Relaxed structures from a DFT study of Al at the coincidence interface of Mo(110) with Ta-terminated WC-type TaN(0001)

They can include metastable forms and reference structures, such as a clean host or a free molecule. Learned potentials proposed many of the starting structures, and made any amorphous part.

A periodic cell (AlMo89N42Ta56), relaxed in r2SCAN with the first 43 atoms held:
188
Lattice="0 7.7175 0 -13.6428 0 0 -0.8689 -1.413 24.5561" pbc="T T T"
Mo -1.758 2.197 0.004
N -2.921 0.584 20.647
N -0.978 2.755 20.648
N -3.889 3.339 20.65
N -1.952 5.534 20.647
N -7.773 -1.166 20.66
N -10.701 -0.664 20.681
N -13.643 -0.034 20.654
N -5.828 1.098 20.654
N -8.746 1.564 20.668
N -11.68 2.104 20.679
N -6.8 3.826 20.656
N -9.723 4.302 20.677
N -12.662 4.89 20.669
N -4.857 6.083 20.653
Ta -3.247 -0.994 22.13
Ta -6.16 -0.54 22.134
Ta -9.056 -0.163 22.14
Ta -11.999 0.39 22.127
Ta -1.297 1.133 22.113
Ta -4.219 1.757 22.135
Ta -7.124 2.152 22.134
Ta -10.029 2.562 22.143
Ta -12.984 3.204 22.12
Ta -2.275 3.939 22.121
Ta -5.192 4.478 22.135
Ta -8.088 4.849 22.136
Ta -11.01 5.319 22.138
Ta -13.963 6.031 22.116
Mo -5.319 0.777 24.472
Mo -13.533 0.854 24.507
Mo -8.064 0.914 24.455
Mo -10.793 0.975 24.521
Mo -3.522 3.332 24.538
Mo -14.448 3.413 24.513
Mo -6.231 3.389 24.458
Mo -11.696 3.512 24.545
Mo -8.98 3.528 24.464
Mo -4.416 5.9 24.501
Mo -12.614 6.034 24.532
Mo -7.147 6.01 24.453
Mo -1.721 5.962 24.546
Mo -9.89 6.125 24.488
Mo -5.386 0.998 2.141
Mo -6.293 3.581 2.133
Mo -7.199 6.163 2.136
Mo -13.562 1.002 2.22
Mo -10.837 1.033 2.186
Mo -8.105 1.027 2.151
Mo -2.659 0.981 2.179
Mo -11.749 3.598 2.205
Mo -9.01 3.603 2.159
Mo -3.572 3.557 2.169
Mo -0.826 3.562 2.202
Mo -4.483 6.136 2.15
Mo -1.742 6.128 2.191
Mo -12.658 6.162 2.216
Mo -9.922 6.178 2.175
Mo -9.015 -0.252 4.398
Mo -12.653 2.315 4.416
Mo -9.924 2.32 4.413
Mo -7.208 2.314 4.388
Mo -4.487 2.3 4.383
Mo -1.754 2.307 4.409
Mo -13.569 4.885 4.418
Mo -10.826 4.893 4.409
Mo -8.113 4.891 4.393
Mo -5.394 4.877 4.383
Mo -2.667 4.872 4.397
Mo -3.573 7.442 4.394
Mo -11.738 7.46 4.416
Mo -6.302 7.454 4.385
Mo -0.841 7.455 4.414
Mo -13.563 1.044 6.628
Mo -10.832 1.049 6.648
Mo -8.115 1.042 6.649
Mo -5.395 1.031 6.63
Mo -2.668 1.042 6.622
Mo -11.743 3.624 6.643
Mo -6.302 3.606 6.639
Mo -3.569 3.606 6.632
Mo -0.838 3.615 6.626
Mo -12.652 6.189 6.639
Mo -7.208 6.181 6.643
Mo -4.489 6.179 6.624
Mo -1.748 6.183 6.627
Mo -9.021 3.619 6.654
Mo -9.941 6.199 6.668
Mo -3.572 -0.266 8.836
Mo -0.855 -0.225 8.818
Mo -4.483 2.313 8.847
Mo -12.643 2.402 8.832
Mo -13.579 4.941 8.847
Mo -2.663 4.896 8.816
Mo -6.305 -0.252 8.876
Mo -11.776 -0.174 8.908
Mo -9.016 -0.229 8.896
Mo -7.207 2.322 8.891
Mo -1.72 2.318 8.853
Mo -9.923 2.369 8.891
Mo -10.832 4.945 8.893
Mo -8.114 4.913 8.902
Mo -5.399 4.881 8.858
Mo -3.587 3.573 11.026
Mo -4.487 6.095 11.038
Mo -5.377 0.943 11.083
Mo -8.112 1.043 11.133
Mo -2.697 1.042 11.064
Al -13.534 1.169 11.061
Mo -10.817 1.173 11.097
Mo -6.285 3.529 11.11
Mo -11.778 3.749 11.082
Mo -9.019 3.674 11.139
Mo -0.866 3.701 11.076
Mo -7.191 6.146 11.128
Mo -1.747 6.232 11.084
Mo -12.671 6.308 11.068
Mo -9.95 6.281 11.127
Ta -11.977 0.317 13.423
Ta -1.292 1.011 13.45
Ta -6.158 -0.494 13.457
Ta -9.052 -0.132 13.457
Ta -4.218 1.745 13.462
Ta -7.126 2.207 13.458
Ta -10.017 2.58 13.451
Ta -12.96 3.102 13.454
Ta -2.262 3.844 13.476
Ta -5.185 4.5 13.458
Ta -8.086 4.899 13.46
Ta -10.99 5.287 13.452
Ta -13.955 5.901 13.484
Ta -3.245 6.664 13.47
N -10.691 -0.674 14.91
N -13.625 -0.112 14.916
N -2.911 0.555 14.936
N -5.824 1.104 14.94
N -8.738 1.573 14.934
N -11.662 2.069 14.904
N -0.966 2.695 14.919
N -3.892 3.32 14.943
N -6.793 3.838 14.941
N -9.709 4.303 14.929
N -12.642 4.828 14.906
N -1.948 5.486 14.941
N -4.856 6.079 14.944
N -7.765 6.565 14.94
Ta -12.002 0.457 16.338
Ta -1.282 1.052 16.343
Ta -10.052 2.668 16.348
Ta -12.976 3.22 16.343
Ta -11.026 5.418 16.345
Ta -13.952 5.995 16.35
Ta -6.156 -0.575 16.355
Ta -9.078 -0.074 16.351
Ta -4.209 1.64 16.354
Ta -7.13 2.166 16.354
Ta -2.26 3.827 16.353
Ta -5.184 4.395 16.355
Ta -8.103 4.905 16.355
Ta -3.235 6.597 16.355
N -10.704 -0.633 17.793
N -13.627 -0.056 17.787
N -2.908 0.535 17.792
N -5.831 1.078 17.797
N -8.754 1.585 17.798
N -11.678 2.124 17.79
N -0.959 2.714 17.788
N -3.884 3.295 17.795
N -6.804 3.82 17.799
N -9.728 4.331 17.797
N -12.651 4.89 17.79
N -1.936 5.486 17.793
N -4.858 6.048 17.797
N -7.779 6.561 17.799
Ta -3.239 -1.107 19.236
Ta -6.16 -0.576 19.24
Ta -9.082 -0.075 19.243
Ta -12.006 0.476 19.238
Ta -1.289 1.077 19.231
Ta -4.212 1.649 19.238
Ta -7.133 2.163 19.241
Ta -10.057 2.673 19.244
Ta -12.98 3.247 19.236
Ta -2.264 3.846 19.234
Ta -5.186 4.399 19.239
Ta -8.108 4.901 19.242
Ta -11.032 5.429 19.242
Ta -13.956 6.021 19.235

A periodic cell (AlMo89N42Ta56), relaxed in r2SCAN with the first 43 atoms held:
188
Lattice="0 7.7175 0 -13.6428 0 0 -0.8689 -1.413 24.5561" pbc="T T T"
Mo -1.758 2.197 0.004
N -2.921 0.584 20.647
N -0.978 2.755 20.648
N -3.889 3.339 20.65
N -1.952 5.534 20.647
N -7.773 -1.166 20.66
N -10.701 -0.664 20.681
N -13.643 -0.034 20.654
N -5.828 1.098 20.654
N -8.746 1.564 20.668
N -11.68 2.104 20.679
N -6.8 3.826 20.656
N -9.723 4.302 20.677
N -12.662 4.89 20.669
N -4.857 6.083 20.653
Ta -3.247 -0.994 22.13
Ta -6.16 -0.54 22.134
Ta -9.056 -0.163 22.14
Ta -11.999 0.39 22.127
Ta -1.297 1.133 22.113
Ta -4.219 1.757 22.135
Ta -7.124 2.152 22.134
Ta -10.029 2.562 22.143
Ta -12.984 3.204 22.12
Ta -2.275 3.939 22.121
Ta -5.192 4.478 22.135
Ta -8.088 4.849 22.136
Ta -11.01 5.319 22.138
Ta -13.963 6.031 22.116
Mo -5.319 0.777 24.472
Mo -13.533 0.854 24.507
Mo -8.064 0.914 24.455
Mo -10.793 0.975 24.521
Mo -3.522 3.332 24.538
Mo -14.448 3.413 24.513
Mo -6.231 3.389 24.458
Mo -11.696 3.512 24.545
Mo -8.98 3.528 24.464
Mo -4.416 5.9 24.501
Mo -12.614 6.034 24.532
Mo -7.147 6.01 24.453
Mo -1.721 5.962 24.546
Mo -9.89 6.125 24.488
Mo -8.101 1.012 2.147
Mo -5.387 0.982 2.139
Mo -6.29 3.566 2.134
Mo -7.197 6.15 2.138
Mo -13.563 0.986 2.219
Mo -10.836 1.014 2.188
Mo -2.66 0.967 2.18
Mo -3.575 3.539 2.165
Mo -0.826 3.547 2.208
Mo -11.744 3.585 2.199
Mo -9.01 3.589 2.161
Mo -12.655 6.142 2.218
Mo -4.478 6.12 2.156
Mo -1.741 6.112 2.192
Mo -9.918 6.164 2.171
Mo -12.65 2.28 4.413
Mo -9.917 2.289 4.406
Mo -7.205 2.286 4.387
Mo -4.474 2.271 4.395
Mo -1.755 2.278 4.405
Mo -13.564 4.85 4.41
Mo -5.393 4.85 4.385
Mo -2.662 4.843 4.4
Mo -10.835 4.859 4.42
Mo -8.105 4.859 4.392
Mo -11.734 7.427 4.408
Mo -9.014 7.433 4.402
Mo -6.297 7.428 4.386
Mo -3.575 7.415 4.388
Mo -0.84 7.424 4.404
Mo -13.553 1.011 6.598
Mo -10.831 1.012 6.643
Mo -5.392 0.991 6.629
Mo -11.734 3.575 6.634
Mo -6.295 3.558 6.644
Mo -3.578 3.562 6.616
Mo -0.831 3.566 6.618
Mo -9.92 6.145 6.644
Mo -4.483 6.123 6.623
Mo -1.76 6.123 6.597
Mo -8.108 0.993 6.652
Mo -2.641 0.977 6.651
Mo -9.016 3.577 6.654
Mo -7.203 6.142 6.65
Mo -12.672 6.159 6.664
Mo -3.603 -0.328 8.838
Al -0.835 -0.289 8.838
Mo -1.757 2.3 8.805
Mo -13.555 4.838 8.821
Mo -2.622 4.856 8.832
Mo -11.706 -0.258 8.864
Mo -9.017 -0.278 8.898
Mo -6.285 -0.305 8.882
Mo -12.683 2.281 8.85
Mo -9.916 2.312 8.889
Mo -7.2 2.268 8.895
Mo -4.469 2.265 8.854
Mo -5.388 4.819 8.868
Mo -10.833 4.868 8.877
Mo -8.1 4.865 8.9
Mo -2.634 0.902 10.987
Mo -3.569 3.459 11.037
Mo -12.674 6.234 11.008
Mo -5.358 0.881 11.104
Mo -8.095 1.005 11.13
Mo -13.563 1.057 11.083
Mo -10.838 1.126 11.096
Mo -6.262 3.48 11.121
Mo -9.016 3.635 11.13
Mo -0.838 3.556 11.1
Mo -11.738 3.685 11.066
Mo -4.46 6.012 11.063
Mo -7.179 6.103 11.128
Mo -1.743 6.085 11.086
Mo -9.932 6.242 11.123
Ta -4.218 1.774 13.447
Ta -11.006 5.313 13.444
Ta -6.167 -0.502 13.456
Ta -9.059 -0.13 13.454
Ta -11.987 0.359 13.452
Ta -1.298 1.101 13.463
Ta -7.13 2.192 13.459
Ta -10.026 2.582 13.45
Ta -12.979 3.161 13.472
Ta -2.276 3.924 13.476
Ta -5.196 4.508 13.456
Ta -8.093 4.885 13.458
Ta -13.957 5.974 13.469
Ta -3.253 6.721 13.46
N -10.697 -0.663 14.912
N -13.638 -0.055 14.921
N -2.922 0.583 14.94
N -5.829 1.113 14.937
N -8.745 1.579 14.931
N -11.675 2.091 14.906
N -0.976 2.739 14.935
N -3.893 3.344 14.941
N -6.801 3.843 14.939
N -9.72 4.313 14.923
N -12.655 4.869 14.914
N -1.949 5.528 14.942
N -4.859 6.093 14.94
N -7.773 6.569 14.936
Ta -12.008 0.477 16.345
Ta -1.291 1.08 16.35
Ta -10.057 2.68 16.348
Ta -12.981 3.247 16.349
Ta -11.032 5.433 16.346
Ta -13.957 6.023 16.35
Ta -6.161 -0.565 16.353
Ta -9.083 -0.066 16.351
Ta -4.215 1.658 16.351
Ta -7.134 2.174 16.353
Ta -2.266 3.852 16.355
Ta -5.188 4.408 16.353
Ta -8.109 4.913 16.353
Ta -3.241 6.618 16.353
N -10.707 -0.624 17.795
N -13.632 -0.041 17.792
N -2.914 0.55 17.793
N -5.834 1.086 17.796
N -8.757 1.593 17.797
N -11.681 2.138 17.794
N -0.964 2.732 17.793
N -3.888 3.307 17.795
N -6.808 3.827 17.797
N -9.732 4.34 17.796
N -12.656 4.906 17.793
N -1.939 5.503 17.794
N -4.861 6.058 17.796
N -7.782 6.568 17.797
Ta -3.241 -1.1 19.236
Ta -6.161 -0.572 19.239
Ta -9.084 -0.07 19.243
Ta -12.008 0.482 19.239
Ta -1.291 1.085 19.233
Ta -4.215 1.655 19.237
Ta -7.135 2.167 19.24
Ta -10.059 2.678 19.244
Ta -12.982 3.254 19.238
Ta -2.267 3.855 19.235
Ta -5.188 4.404 19.239
Ta -8.109 4.905 19.241
Ta -11.033 5.434 19.243
Ta -13.958 6.029 19.235

A periodic cell (AlMo89N42Ta56), relaxed in r2SCAN with the first 43 atoms held:
188
Lattice="0 7.7175 0 -13.6428 0 0 -0.8689 -1.413 24.5561" pbc="T T T"
Mo -1.758 2.197 0.004
N -2.921 0.584 20.647
N -0.978 2.755 20.648
N -3.889 3.339 20.65
N -1.952 5.534 20.647
N -7.773 -1.166 20.66
N -10.701 -0.664 20.681
N -13.643 -0.034 20.654
N -5.828 1.098 20.654
N -8.746 1.564 20.668
N -11.68 2.104 20.679
N -6.8 3.826 20.656
N -9.723 4.302 20.677
N -12.662 4.89 20.669
N -4.857 6.083 20.653
Ta -3.247 -0.994 22.13
Ta -6.16 -0.54 22.134
Ta -9.056 -0.163 22.14
Ta -11.999 0.39 22.127
Ta -1.297 1.133 22.113
Ta -4.219 1.757 22.135
Ta -7.124 2.152 22.134
Ta -10.029 2.562 22.143
Ta -12.984 3.204 22.12
Ta -2.275 3.939 22.121
Ta -5.192 4.478 22.135
Ta -8.088 4.849 22.136
Ta -11.01 5.319 22.138
Ta -13.963 6.031 22.116
Mo -5.319 0.777 24.472
Mo -13.533 0.854 24.507
Mo -8.064 0.914 24.455
Mo -10.793 0.975 24.521
Mo -3.522 3.332 24.538
Mo -14.448 3.413 24.513
Mo -6.231 3.389 24.458
Mo -11.696 3.512 24.545
Mo -8.98 3.528 24.464
Mo -4.416 5.9 24.501
Mo -12.614 6.034 24.532
Mo -7.147 6.01 24.453
Mo -1.721 5.962 24.546
Mo -9.89 6.125 24.488
Mo -8.099 1.007 2.147
Mo -5.384 0.979 2.138
Mo -6.291 3.562 2.136
Mo -7.192 6.147 2.134
Mo -13.56 0.98 2.218
Mo -10.834 1.01 2.185
Mo -2.659 0.961 2.179
Mo -3.571 3.537 2.168
Mo -0.828 3.541 2.202
Mo -11.748 3.577 2.2
Mo -9.007 3.583 2.16
Mo -12.658 6.136 2.212
Mo -4.481 6.117 2.151
Mo -1.74 6.106 2.19
Mo -9.918 6.156 2.176
Mo -12.65 2.274 4.408
Mo -9.916 2.279 4.395
Mo -7.199 2.273 4.383
Mo -4.483 2.262 4.386
Mo -1.748 2.267 4.407
Mo -13.556 4.842 4.418
Mo -5.389 4.838 4.386
Mo -2.664 4.835 4.396
Mo -10.825 4.852 4.404
Mo -8.105 4.85 4.394
Mo -11.734 7.418 4.411
Mo -9.007 7.423 4.395
Mo -6.306 7.419 4.392
Mo -3.57 7.403 4.389
Mo -0.838 7.416 4.41
Mo -13.557 0.972 6.622
Mo -10.833 0.974 6.613
Mo -5.387 0.965 6.629
Mo -2.664 0.98 6.623
Mo -3.573 3.541 6.625
Mo -8.999 3.57 6.613
Mo -6.295 3.554 6.638
Mo -0.836 3.557 6.617
Mo -12.648 6.127 6.625
Mo -9.917 6.134 6.636
Mo -7.196 6.124 6.641
Mo -4.482 6.119 6.63
Mo -1.749 6.118 6.625
Mo -8.126 0.997 6.672
Mo -11.714 3.545 6.657
Mo -3.561 -0.333 8.844
Mo -0.83 -0.32 8.816
Mo -1.73 2.248 8.822
Mo -12.683 2.286 8.838
Mo -2.65 4.807 8.835
Mo -13.561 4.854 8.826
Mo -11.715 -0.262 8.856
Mo -8.992 -0.322 8.889
Mo -6.3 -0.342 8.889
Mo -4.487 2.231 8.854
Al -9.912 2.286 8.88
Mo -7.162 2.253 8.891
Mo -8.13 4.807 8.896
Mo -5.386 4.819 8.866
Mo -10.837 4.889 8.857
Mo -2.666 0.914 11.025
Mo -3.571 3.451 11.029
Mo -11.692 3.601 11.006
Mo -5.357 0.867 11.108
Mo -13.555 0.962 11.074
Mo -8.122 1.014 11.11
Mo -10.848 1.056 11.102
Mo -6.268 3.477 11.12
Mo -0.834 3.525 11.089
Mo -9.018 3.626 11.145
Mo -4.463 6.01 11.065
Mo -12.646 6.146 11.06
Mo -7.178 6.088 11.134
Mo -1.749 6.082 11.06
Mo -9.929 6.218 11.112
Ta -10.031 2.589 13.448
Ta -11.015 5.322 13.446
Ta -6.174 -0.498 13.454
Ta -9.061 -0.131 13.453
Ta -11.994 0.384 13.467
Ta -1.301 1.114 13.474
Ta -4.227 1.776 13.457
Ta -7.135 2.191 13.459
Ta -12.979 3.188 13.454
Ta -2.28 3.925 13.472
Ta -5.199 4.507 13.455
Ta -8.094 4.885 13.458
Ta -13.973 6.015 13.476
Ta -3.257 6.723 13.463
N -10.698 -0.656 14.912
N -13.646 -0.042 14.933
N -2.927 0.588 14.942
N -5.832 1.115 14.939
N -8.749 1.581 14.927
N -11.68 2.104 14.909
N -0.976 2.751 14.937
N -3.894 3.347 14.943
N -6.803 3.842 14.938
N -9.724 4.317 14.919
N -12.662 4.886 14.914
N -1.957 5.532 14.943
N -4.864 6.095 14.94
N -7.777 6.573 14.936
Ta -12.01 0.484 16.35
Ta -10.062 2.685 16.347
Ta -12.984 3.256 16.347
Ta -11.035 5.44 16.346
Ta -6.165 -0.563 16.353
Ta -9.086 -0.061 16.35
Ta -1.294 1.087 16.354
Ta -4.218 1.661 16.354
Ta -7.138 2.177 16.353
Ta -2.268 3.857 16.355
Ta -5.191 4.411 16.353
Ta -8.111 4.915 16.352
Ta -13.961 6.029 16.353
Ta -3.244 6.621 16.354
N -10.709 -0.62 17.796
N -13.634 -0.036 17.794
N -2.916 0.552 17.795
N -5.836 1.088 17.797
N -8.76 1.596 17.797
N -11.684 2.143 17.794
N -0.965 2.737 17.794
N -3.89 3.31 17.796
N -6.81 3.829 17.797
N -9.735 4.344 17.796
N -12.658 4.91 17.793
N -1.941 5.506 17.795
N -4.863 6.06 17.796
N -7.784 6.57 17.797
Ta -3.242 -1.099 19.236
Ta -6.162 -0.571 19.239
Ta -9.085 -0.069 19.243
Ta -12.009 0.485 19.24
Ta -1.292 1.087 19.234
Ta -4.216 1.657 19.238
Ta -7.136 2.168 19.24
Ta -10.06 2.68 19.244
Ta -12.983 3.257 19.238
Ta -2.268 3.856 19.235
Ta -5.189 4.405 19.239
Ta -8.111 4.907 19.241
Ta -11.035 5.436 19.243
Ta -13.959 6.031 19.236

A periodic cell (AlMo89N42Ta56), relaxed in r2SCAN with the first 43 atoms held:
188
Lattice="0 7.7175 0 -13.6428 0 0 -0.8689 -1.413 24.5561" pbc="T T T"
Mo -1.758 2.197 0.004
N -2.921 0.584 20.647
N -0.978 2.755 20.648
N -3.889 3.339 20.65
N -1.952 5.534 20.647
N -7.773 -1.166 20.66
N -10.701 -0.664 20.681
N -13.643 -0.034 20.654
N -5.828 1.098 20.654
N -8.746 1.564 20.668
N -11.68 2.104 20.679
N -6.8 3.826 20.656
N -9.723 4.302 20.677
N -12.662 4.89 20.669
N -4.857 6.083 20.653
Ta -3.247 -0.994 22.13
Ta -6.16 -0.54 22.134
Ta -9.056 -0.163 22.14
Ta -11.999 0.39 22.127
Ta -1.297 1.133 22.113
Ta -4.219 1.757 22.135
Ta -7.124 2.152 22.134
Ta -10.029 2.562 22.143
Ta -12.984 3.204 22.12
Ta -2.275 3.939 22.121
Ta -5.192 4.478 22.135
Ta -8.088 4.849 22.136
Ta -11.01 5.319 22.138
Ta -13.963 6.031 22.116
Mo -5.319 0.777 24.472
Mo -13.533 0.854 24.507
Mo -8.064 0.914 24.455
Mo -10.793 0.975 24.521
Mo -3.522 3.332 24.538
Mo -14.448 3.413 24.513
Mo -6.231 3.389 24.458
Mo -11.696 3.512 24.545
Mo -8.98 3.528 24.464
Mo -4.416 5.9 24.501
Mo -12.614 6.034 24.532
Mo -7.147 6.01 24.453
Mo -1.721 5.962 24.546
Mo -9.89 6.125 24.488
Mo -8.107 1.034 2.147
Mo -5.391 1.007 2.136
Mo -6.295 3.589 2.135
Mo -7.201 6.173 2.136
Mo -13.565 1.013 2.216
Mo -10.84 1.041 2.188
Mo -2.661 0.989 2.181
Mo -11.751 3.607 2.204
Mo -9.014 3.612 2.164
Mo -3.574 3.564 2.167
Mo -0.829 3.572 2.206
Mo -4.483 6.143 2.153
Mo -1.743 6.136 2.188
Mo -12.659 6.169 2.22
Mo -9.924 6.186 2.171
Mo -11.74 -0.24 4.412
Mo -9.023 -0.236 4.4
Mo -6.306 -0.248 4.384
Mo -0.846 -0.244 4.417
Mo -12.657 2.33 4.416
Mo -9.926 2.336 4.407
Mo -7.213 2.329 4.387
Mo -4.489 2.315 4.386
Mo -1.758 2.323 4.409
Mo -13.574 4.903 4.415
Mo -10.835 4.906 4.418
Mo -8.118 4.906 4.393
Mo -5.401 4.894 4.38
Mo -2.67 4.891 4.401
Mo -3.582 7.46 4.388
Mo -13.57 1.066 6.634
Mo -8.123 1.063 6.647
Mo -5.405 1.058 6.629
Mo -2.672 1.064 6.622
Mo -11.75 3.646 6.646
Mo -6.309 3.63 6.635
Mo -3.588 3.64 6.619
Mo -0.841 3.64 6.623
Mo -12.66 6.219 6.636
Mo -7.217 6.207 6.644
Mo -4.487 6.202 6.631
Mo -1.76 6.212 6.625
Mo -10.855 1.08 6.665
Mo -9.029 3.642 6.653
Mo -9.936 6.218 6.658
Mo -3.581 -0.221 8.825
Mo -0.857 -0.177 8.829
Mo -4.496 2.337 8.843
Mo -1.773 2.373 8.81
Mo -5.406 4.922 8.85
Mo -2.64 4.918 8.849
Mo -13.568 5.001 8.829
Mo -11.755 -0.167 8.885
Mo -9.03 -0.19 8.906
Mo -6.316 -0.228 8.869
Mo -12.697 2.432 8.895
Mo -9.934 2.383 8.895
Mo -7.221 2.359 8.888
Mo -8.123 4.933 8.9
Mo -10.84 4.981 8.884
Mo -3.622 3.63 11.03
Mo -4.499 6.161 11.033
Mo -5.397 0.982 11.064
Mo -8.113 1.071 11.135
Mo -2.666 1.117 11.075
Mo -13.591 1.179 11.058
Mo -10.874 1.204 11.118
Mo -6.29 3.563 11.106
Mo -9.037 3.691 11.136
Mo -11.743 3.798 11.079
Al -0.834 3.762 11.065
Mo -7.203 6.165 11.123
Mo -9.944 6.319 11.137
Mo -1.795 6.308 11.082
Mo -12.695 6.362 11.065
Ta -12.945 3.065 13.429
Ta -2.267 3.795 13.45
Ta -10.981 5.297 13.449
Ta -6.148 -0.494 13.458
Ta -9.045 -0.117 13.46
Ta -11.956 0.305 13.453
Ta -1.275 0.964 13.487
Ta -4.209 1.711 13.463
Ta -7.119 2.213 13.459
Ta -10.012 2.576 13.456
Ta -5.181 4.491 13.459
Ta -8.085 4.907 13.459
Ta -13.932 5.865 13.459
Ta -3.225 6.627 13.476
N -10.676 -0.684 14.924
N -13.614 -0.132 14.908
N -2.917 0.53 14.944
N -5.82 1.097 14.943
N -8.731 1.573 14.94
N -11.658 2.063 14.906
N -0.956 2.654 14.923
N -3.88 3.308 14.937
N -6.788 3.834 14.939
N -9.704 4.3 14.931
N -12.631 4.816 14.903
N -1.937 5.463 14.924
N -4.855 6.066 14.943
N -7.759 6.564 14.941
Ta -11.996 0.447 16.344
Ta -12.972 3.21 16.338
Ta -2.252 3.811 16.344
Ta -11.021 5.409 16.347
Ta -13.946 5.977 16.344
Ta -6.152 -0.582 16.356
Ta -9.072 -0.078 16.355
Ta -1.279 1.037 16.351
Ta -4.205 1.63 16.355
Ta -7.125 2.162 16.356
Ta -10.047 2.663 16.351
Ta -5.178 4.386 16.354
Ta -8.098 4.901 16.355
Ta -3.231 6.582 16.354
N -10.699 -0.64 17.796
N -13.623 -0.067 17.788
N -2.907 0.526 17.793
N -5.828 1.073 17.798
N -8.75 1.582 17.8
N -11.675 2.119 17.791
N -0.956 2.707 17.787
N -3.879 3.288 17.793
N -6.801 3.816 17.799
N -9.725 4.327 17.799
N -12.649 4.881 17.788
N -1.931 5.475 17.789
N -4.854 6.042 17.796
N -7.775 6.558 17.8
Ta -6.158 -0.579 19.24
Ta -9.081 -0.077 19.245
Ta -12.004 0.472 19.239
Ta -1.287 1.073 19.232
Ta -4.211 1.646 19.238
Ta -7.131 2.161 19.241
Ta -10.056 2.671 19.245
Ta -12.979 3.243 19.235
Ta -2.262 3.842 19.232
Ta -5.184 4.395 19.239
Ta -8.106 4.899 19.243
Ta -11.03 5.426 19.243
Ta -13.954 6.016 19.233
Ta -3.237 6.606 19.236
